Relaxed structures: Fddd TiGe2(010) on P6/mmm BaAg5(0001)

4 cells of TiGe2(010) on 3 of BaAg5(0001), with [10-1] along [1-100]; the film is strained by +0.6% and +0.0% in the plane and +0.2% along its normal. The learned potential PET-MAD placed the film on the substrate, for up to three pairs of terminations. DFT then relaxed up to 6 Å on each side of the interface, with the rest of the substrate held and the rest of the film rigid, and the same atoms of each slab alone.

The interface (45 Ag, 9 Ba, 48 Ge and 24 Ti atoms), relaxed in r2SCAN+rVV10:
126
Lattice="0 10.0891 0 -8.7374 -5.0446 0 0 0 38.4" pbc="T T F"
Ba -8.735 -5.037 6.652
Ba -5.823 0.008 6.652
Ba -2.91 5.052 6.652
Ag -5.831 -3.357 6.841
Ag -8.732 -1.671 6.836
Ag -2.907 -1.671 6.836
Ag -2.918 1.688 6.841
Ag -5.819 3.373 6.836
Ag -0.006 6.732 6.841
Ag -7.276 -2.517 9.114
Ag -4.365 -2.518 9.11
Ag -8.727 0 9.116
Ag -2.902 0 9.116
Ag -7.277 2.526 9.11
Ag -4.364 2.528 9.114
Ag -1.452 2.526 9.11
Ag -5.814 5.045 9.116
Ag -1.451 7.572 9.114
Ag -5.825 -3.363 11.386
Ag -2.912 -1.681 11.386
Ba -5.825 0 11.386
Ba 0 0 11.386
Ag -2.912 1.682 11.386
Ag -5.825 3.363 11.386
Ag 0 3.363 11.386
Ba -2.912 5.045 11.386
Ag 0 6.726 11.386
Ag -4.367 2.52 13.613
Ag 0 5.041 13.617
Ag -4.368 7.565 13.612
Ag -7.274 -2.537 13.67
Ag -2.938 -0.017 13.668
Ag -7.283 2.517 13.675
Ag -1.453 2.519 13.681
Ag -5.796 5.054 13.673
Ag -1.462 7.575 13.673
Ag -5.712 -3.284 15.923
Ag -8.699 -1.581 15.896
Ag -3.008 1.692 15.878
Ag -5.737 3.322 15.877
Ag -0.024 6.615 15.894
Ag -3.025 8.328 15.924
Ba -8.734 5.039 16.07
Ba -5.85 0.062 16.314
Ba -2.89 4.965 16.295
Ag -7.313 -2.459 18.082
Ag -2.994 0.073 18.083
Ag -1.417 2.374 18.058
Ag -7.318 2.656 18.079
Ag -5.738 4.96 18.062
Ag -1.421 7.479 18.064
Ag -4.372 7.554 18.413
Ag -4.375 2.513 18.471
Ag -0.014 5.024 18.476
Ge -6.511 1.01 19.903
Ge -2.261 3.961 19.91
Ge -6.646 6.216 20.072
Ge -2.147 8.824 20.071
Ti -4.368 -0.058 20.718
Ti -8.718 2.435 20.664
Ti -0.065 2.519 20.667
Ti -4.416 5.013 20.717
Ge -4.387 2.478 21.198
Ge -4.389 7.521 21.203
Ge -0.022 10.042 21.186
Ge -0.017 5.001 21.292
Ge -6.568 -1.319 21.917
Ge -2.199 1.22 21.918
Ge -6.58 3.731 21.916
Ge -2.209 6.27 21.917
Ti -6.571 1.215 22.693
Ti -2.207 3.737 22.695
Ti -6.569 6.262 22.748
Ti -2.21 8.78 22.747
Ge -4.394 -0.045 23.443
Ge -0.026 2.472 23.433
Ge -4.384 4.998 23.442
Ge -0.015 7.525 23.432
Ge -4.389 2.476 24.128
Ge -0.021 10.043 24.115
Ge -0.021 4.998 24.154
Ge -4.39 7.52 24.155
Ti -6.576 -1.309 24.776
Ti -2.205 1.213 24.771
Ti -6.574 3.739 24.771
Ti -2.203 6.261 24.775
Ge -6.573 1.214 25.55
Ge -2.204 3.737 25.55
Ge -6.573 6.259 25.55
Ge -2.204 8.781 25.55
Ge -4.388 -0.048 26.288
Ge -0.019 2.474 26.288
Ge -4.388 4.997 26.288
Ge -0.019 7.519 26.288
Ti -4.39 2.477 27.021
Ti -0.021 4.999 27.021
Ti -4.39 7.521 27.021
Ti -0.021 10.044 27.021
Ge -6.573 -1.305 27.738
Ge -2.204 1.217 27.738
Ge -6.573 3.74 27.738
Ge -2.204 6.262 27.738
Ge -6.573 1.219 28.381
Ge -2.205 3.741 28.381
Ge -6.573 6.264 28.381
Ge -2.205 8.786 28.381
Ti -4.39 -0.043 29.053
Ti -0.021 2.479 29.053
Ti -4.39 5.002 29.053
Ti -0.021 7.524 29.053
Ge -4.391 2.479 30.002
Ge -0.022 5.001 30.002
Ge -4.391 7.523 30.002
Ge -0.022 10.045 30.002
Ge -6.578 -1.312 30.617
Ge -2.209 1.21 30.617
Ge -6.578 3.733 30.617
Ge -2.209 6.255 30.617
Ti -6.566 1.209 31.1
Ti -2.197 3.731 31.1
Ti -6.566 6.254 31.1
Ti -2.197 8.776 31.1
Ge -4.389 -0.071 31.812
Ge -0.02 2.451 31.812
Ge -4.389 4.974 31.812
Ge -0.02 7.496 31.812

The strained slab of Fddd TiGe2(010) alone (48 Ge and 24 Ti atoms), relaxed in r2SCAN+rVV10:
72
Lattice="0 10.0891 0 -8.7374 -5.0446 0 0 0 25.6" pbc="T T F"
Ge -6.581 1.037 6.856
Ge -2.212 3.559 6.856
Ge -6.58 6.082 6.856
Ge -2.212 8.604 6.856
Ti -8.71 -2.619 7.592
Ti -4.342 -0.096 7.592
Ti -8.711 2.426 7.592
Ti -4.342 4.948 7.592
Ge -4.445 2.428 8.034
Ge -0.076 4.95 8.034
Ge -4.445 7.472 8.034
Ge -0.076 9.995 8.034
Ge -6.58 -1.296 8.701
Ge -2.212 1.226 8.701
Ge -6.58 3.749 8.701
Ge -2.212 6.271 8.701
Ti -6.557 1.21 9.642
Ti -2.188 3.732 9.642
Ti -6.557 6.254 9.642
Ti -2.188 8.776 9.642
Ge -4.38 -0.066 10.323
Ge -0.011 2.456 10.323
Ge -4.38 4.979 10.323
Ge -0.011 7.501 10.323
Ge -4.383 2.465 10.981
Ge -0.015 4.987 10.981
Ge -4.383 7.509 10.981
Ge -0.015 10.032 10.981
Ti -6.568 -1.315 11.628
Ti -2.2 1.207 11.628
Ti -6.569 3.73 11.628
Ti -2.2 6.252 11.628
Ge -6.568 1.206 12.435
Ge -2.2 3.728 12.435
Ge -6.568 6.25 12.435
Ge -2.2 8.772 12.435
Ge -4.383 -0.056 13.173
Ge -0.015 2.466 13.173
Ge -4.383 4.988 13.173
Ge -0.015 7.51 13.173
Ti -4.385 2.468 13.906
Ti -0.017 4.99 13.906
Ti -4.385 7.513 13.906
Ti -0.017 10.035 13.906
Ge -6.569 -1.313 14.623
Ge -2.2 1.209 14.623
Ge -6.569 3.731 14.623
Ge -2.2 6.253 14.623
Ge -6.569 1.21 15.266
Ge -2.2 3.733 15.266
Ge -6.569 6.255 15.266
Ge -2.2 8.777 15.266
Ti -4.385 -0.052 15.938
Ti -0.016 2.471 15.938
Ti -4.385 4.993 15.938
Ti -0.016 7.515 15.938
Ge -4.386 2.47 16.887
Ge -0.017 4.992 16.887
Ge -4.386 7.514 16.887
Ge -0.017 10.037 16.887
Ge -6.573 -1.321 17.502
Ge -2.204 1.202 17.502
Ge -6.573 3.724 17.502
Ge -2.204 6.246 17.502
Ti -6.561 1.2 17.985
Ti -2.192 3.723 17.985
Ti -6.561 6.245 17.985
Ti -2.192 8.767 17.985
Ge -4.384 -0.08 18.697
Ge -0.015 2.443 18.697
Ge -4.384 4.965 18.697
Ge -0.015 7.487 18.697

The interface (45 Ag, 9 Ba, 48 Ge and 24 Ti atoms), relaxed in r2SCAN+rVV10:
126
Lattice="0 10.0891 0 -8.7374 -5.0446 0 0 0 38.4" pbc="T T F"
Ag -7.286 -2.521 6.701
Ag -4.372 -2.519 6.702
Ag -2.917 0.004 6.703
Ag -7.285 2.525 6.702
Ag -4.374 2.524 6.701
Ag -1.46 2.525 6.702
Ag -5.829 5.048 6.703
Ag -0.004 5.048 6.703
Ag -1.461 7.569 6.701
Ba -8.736 -5.043 8.799
Ba -5.824 0.001 8.799
Ba -2.912 5.046 8.799
Ag -5.824 -3.359 8.948
Ag -8.733 -1.677 8.948
Ag -2.908 -1.677 8.948
Ag -2.912 1.686 8.948
Ag -5.821 3.367 8.948
Ag 0.001 6.73 8.948
Ag -7.281 -2.522 11.198
Ag -4.369 -2.522 11.198
Ag -2.912 0 11.198
Ag -7.281 2.522 11.198
Ag -4.369 2.522 11.198
Ag -1.456 2.522 11.198
Ag -5.825 5.045 11.198
Ag 0 5.045 11.198
Ag -1.456 7.567 11.198
Ba -2.912 5.045 13.01
Ba -8.732 -5.023 13.432
Ba -5.828 -0.017 13.431
Ag -2.963 1.729 13.508
Ag -5.773 3.332 13.505
Ag -0.067 3.411 13.494
Ag -5.754 6.68 13.495
Ag -0.052 6.761 13.505
Ag -2.857 8.363 13.508
Ag -7.277 -2.519 15.697
Ag -4.39 -2.355 15.733
Ag -8.567 0.07 15.72
Ag -1.427 2.368 15.734
Ag -5.983 4.98 15.723
Ag -2.909 0.007 15.804
Ag -7.279 2.526 15.848
Ag -4.439 2.39 15.853
Ag -1.378 7.716 15.854
Ba -2.904 5.054 16.685
Ba -5.804 -0.017 17.845
Ba -0.005 0.033 17.844
Ag -0.136 3.497 17.933
Ag -5.675 6.605 17.933
Ag -5.41 3.662 18.337
Ag -0.391 6.448 18.331
Ag -2.862 2.277 18.455
Ag -2.95 7.819 18.472
Ge -7.271 -2.511 19.877
Ge -2.901 0.011 19.869
Ge -7.271 2.533 19.889
Ge -2.901 5.057 19.856
Ti -0.726 3.777 20.593
Ti -5.075 6.337 20.593
Ti -5.046 1.334 20.711
Ti -0.755 8.78 20.713
Ge -5.072 -1.221 21.065
Ge -0.73 1.245 21.065
Ge -5.101 3.838 21.173
Ge -0.701 6.276 21.173
Ge -7.249 0.012 21.819
Ge -2.88 2.539 21.845
Ge -7.29 5.057 21.819
Ge -2.922 7.574 21.846
Ti -7.269 -2.51 22.635
Ti -2.901 5.057 22.637
Ti -2.901 0.012 22.656
Ti -7.27 2.535 22.662
Ge -0.706 3.796 23.34
Ge -5.095 6.319 23.34
Ge -5.089 1.268 23.394
Ge -0.712 8.847 23.394
Ge -5.088 -1.255 24.082
Ge -0.713 1.281 24.082
Ge -5.083 3.799 24.076
Ge -0.718 6.316 24.076
Ti -7.269 0.012 24.712
Ti -2.898 2.535 24.707
Ti -7.27 5.058 24.712
Ti -2.903 7.579 24.707
Ge -7.268 -2.51 25.482
Ge -2.9 0.012 25.482
Ge -7.268 2.534 25.482
Ge -2.9 5.057 25.482
Ge -5.083 1.272 26.22
Ge -0.714 3.795 26.22
Ge -5.083 6.317 26.22
Ge -0.714 8.839 26.22
Ti -5.085 -1.248 26.953
Ti -0.717 1.275 26.953
Ti -5.085 3.797 26.953
Ti -0.717 6.319 26.953
Ge -7.268 0.015 27.67
Ge -2.9 2.537 27.67
Ge -7.268 5.06 27.67
Ge -2.9 7.582 27.67
Ge -7.269 -2.506 28.313
Ge -2.9 0.017 28.313
Ge -7.269 2.539 28.313
Ge -2.9 5.061 28.313
Ti -5.085 1.277 28.985
Ti -0.716 3.799 28.985
Ti -5.085 6.322 28.985
Ti -0.716 8.844 28.985
Ge -5.086 -1.246 29.935
Ge -0.717 1.276 29.935
Ge -5.086 3.799 29.935
Ge -0.717 6.321 29.935
Ge -7.273 0.008 30.549
Ge -2.904 2.53 30.549
Ge -7.273 5.053 30.549
Ge -2.904 7.575 30.549
Ti -7.261 -2.515 31.032
Ti -2.892 0.007 31.032
Ti -7.261 2.529 31.032
Ti -2.892 5.051 31.032
Ge -5.084 1.249 31.745
Ge -0.715 3.772 31.745
Ge -5.084 6.294 31.745
Ge -0.715 8.816 31.745
